Relaxed structures: InAs/AlAs0.1875Sb0.8125 on InP(001)

Each layer is strained to the substrate's lattice, and an alloy is one quasirandom cell.

A superlattice of the two layers (Al24As29In24Sb19), relaxed in r2SCAN:
96
Lattice="8.3226 0 0 0 8.3226 0 0 0 37.6474" pbc="T T T"
In 8.319 0.076 0.738
In 0.031 4.076 0.704
In 4.17 0.011 0.846
In 4.132 4.152 0.808
As 6.271 4.141 2.313
As 2.052 0.019 2.363
As 6.275 0.02 2.371
As 2.05 4.139 2.369
In 2.055 6.243 3.926
In 6.272 6.226 3.91
In 2.077 2.076 3.968
In 6.247 2.097 3.951
As 4.167 2.083 5.531
As 8.319 2.084 5.542
As 4.167 6.238 5.48
As 8.32 6.238 5.533
In 0.001 4.163 7.118
In 4.162 4.175 7.096
In 4.164 8.309 7.092
In 8.321 8.32 7.113
As 2.087 4.165 8.688
As 6.237 4.165 8.687
As 2.087 8.319 8.687
As 6.237 8.319 8.687
In 2.083 2.083 10.27
In 6.241 2.081 10.265
In 2.082 6.24 10.274
In 6.241 6.242 10.269
As 4.165 2.086 11.852
As 8.32 2.086 11.854
As 4.165 6.237 11.852
As 8.32 6.237 11.852
In 4.16 0 13.422
In 4.178 4.162 13.44
In 8.307 4.165 13.446
In 0.002 8.32 13.428
As 2.085 4.168 15.001
As 2.085 8.316 15.004
As 6.238 8.316 15.003
As 6.238 4.167 15.058
In 2.08 2.085 16.565
In 6.24 2.051 16.603
In 2.097 6.238 16.589
In 6.227 6.272 16.626
As 0.017 2.062 18.179
As 4.141 2.06 18.187
As 0.019 6.264 18.188
As 4.143 6.261 18.243
Al 4.166 4.133 19.528
Al 8.316 4.161 19.485
Al 0.093 0.004 19.559
Al 4.062 0.028 19.601
As 2.056 0.032 21.065
Sb 6.26 0.027 21.076
Sb 2.06 4.138 21.088
Sb 6.262 4.129 21.131
Al 2.072 6.354 22.509
Al 1.987 1.978 22.616
Al 6.243 6.27 22.652
Al 6.36 2.043 22.756
As 0.056 2.027 24.187
Sb 4.129 2.039 24.176
Sb 0.045 6.272 24.181
Sb 4.111 6.289 24.175
Al 0.028 4.05 25.618
Al 0.099 0.088 25.738
Al 4.144 4.162 25.711
Al 4.051 0.006 25.834
As 2.051 0.017 27.27
Sb 6.26 0.014 27.269
Sb 6.27 4.147 27.27
Sb 2.058 4.15 27.282
Al 2.063 6.354 28.75
Al 2.075 1.974 28.767
Al 6.241 2.064 28.892
Al 6.257 6.26 28.871
Sb 0.041 2.038 30.43
Sb 4.114 2.036 30.424
Sb 0.043 6.292 30.43
Sb 4.118 6.288 30.427
Al 4.127 4.147 31.975
Al 0.034 4.165 31.957
Al 0.099 0.004 32.098
Al 4.054 0.018 32.111
Sb 6.254 4.129 33.539
As 2.064 0.033 33.597
Sb 6.249 0.023 33.593
Sb 2.068 4.145 33.603
Al 2.082 6.358 35.041
Al 1.986 1.983 35.145
Al 6.23 6.224 35.123
Al 6.357 2.087 35.225
As 0.031 2.059 36.651
Sb 4.15 2.063 36.658
Sb 0.019 6.255 36.652
Sb 4.132 6.261 36.674
